Relaxed surfaces of HfIn (Cmcm)

Miller indices refer to the conventional cell with roughly a = 3.3 Å, b = 11.8 Å, c = 4.5 Å. A slab's termination, or an adsorbate's site, needn't be the most stable one. Unless it was free, the lattice is the bulk crystal's, which may come from another functional.

A (010) slab (6 Hf and 6 In atoms), relaxed in PBEsol:
12
Lattice="3.2607 0 0 0 4.4451 0 0 0 31.0026" pbc="T T F"
In 0 1.111 7.431
Hf 1.63 3.334 8.72
Hf 0 1.111 10.44
In 1.63 3.334 11.688
In 1.63 1.111 13.407
Hf 0 3.334 14.645
Hf 1.63 1.111 16.358
In 0 3.334 17.595
In 0 1.111 19.314
Hf 1.63 3.334 20.563
Hf 0 1.111 22.283
In 1.63 3.334 23.571

A (001) slab (8 Hf and 8 In atoms), relaxed in PBEsol:
16
Lattice="3.2607 0 0 -1.6303 5.9112 0 0 0 30.5578" pbc="T T F"
In 0 5.303 7.173
Hf 0 2.256 7.714
In 1.633 0.805 9.719
Hf 1.63 3.85 9.675
Hf 0.002 2.102 11.927
In -0.006 5.044 11.955
In 1.638 0.87 14.169
Hf 1.626 3.808 14.164
Hf 0.004 2.103 16.394
In -0.007 5.041 16.389
In 1.636 0.868 18.603
Hf 1.628 3.809 18.631
In -0.002 5.106 20.838
Hf 0.001 2.061 20.883
Hf 1.631 3.655 22.844
In 1.63 0.608 23.384

A (111) slab (12 Hf and 12 In atoms), relaxed in PBEsol:
24
Lattice="5.5128 0 0 0.9643 6.0556 0 0 0 28.7397" pbc="T T F"
In 5.384 1.32 7.413
Hf 2.744 2.517 7.931
In 2.916 5.47 7.925
Hf 5.648 4.185 8.318
In 3.649 0.672 10.066
Hf 0.939 1.947 10.295
Hf 3.625 3.649 10.568
In 0.889 4.805 11.077
In 1.792 0.179 12.569
Hf 4.546 1.34 12.953
Hf 1.759 3.023 13.329
In 4.51 4.235 13.461
In 6.242 5.593 15.279
Hf 2.517 0.75 15.411
Hf 5.242 2.432 15.787
In 2.483 3.594 16.171
In 4.351 5.023 17.663
Hf 0.651 0.124 18.171
Hf 3.337 1.826 18.445
In 0.627 3.101 18.674
Hf 5.105 5.643 20.422
Hf 1.531 1.256 20.808
In 2.323 4.358 20.815
In 4.404 2.452 21.326

A (061) slab (14 Hf and 14 In atoms), relaxed in PBEsol with the first 12 atoms held:
28
Lattice="3.2607 0 0 -1.6303 14.5867 0 0 0 26.9277" pbc="T T F"
In 0 9.156 11.103
Hf 1.63 6.624 11.331
Hf 0 3.899 11.994
In 1.63 1.367 12.222
In 0 13.22 12.904
Hf 1.63 10.688 13.132
Hf 0 7.963 13.796
In 1.63 5.43 14.024
In 1.63 2.697 14.705
Hf 0 0.165 14.933
Hf 0 12.026 15.597
In 1.63 9.494 15.825
In 0 1.146 7.487
Hf 0 13.15 7.93
In 0 7.926 8.404
Hf 1.63 10.545 8.509
In 0 5.108 9.146
Hf 1.63 2.64 9.554
Hf 1.63 14.388 10.229
In 0 11.882 10.545
In 1.63 6.768 16.382
Hf 0 4.262 16.698
Hf 1.63 1.424 17.373
In 1.63 13.542 17.782
Hf 0 8.106 18.419
In 1.63 10.724 18.524
Hf 1.63 5.5 18.998
In 0 2.918 19.441
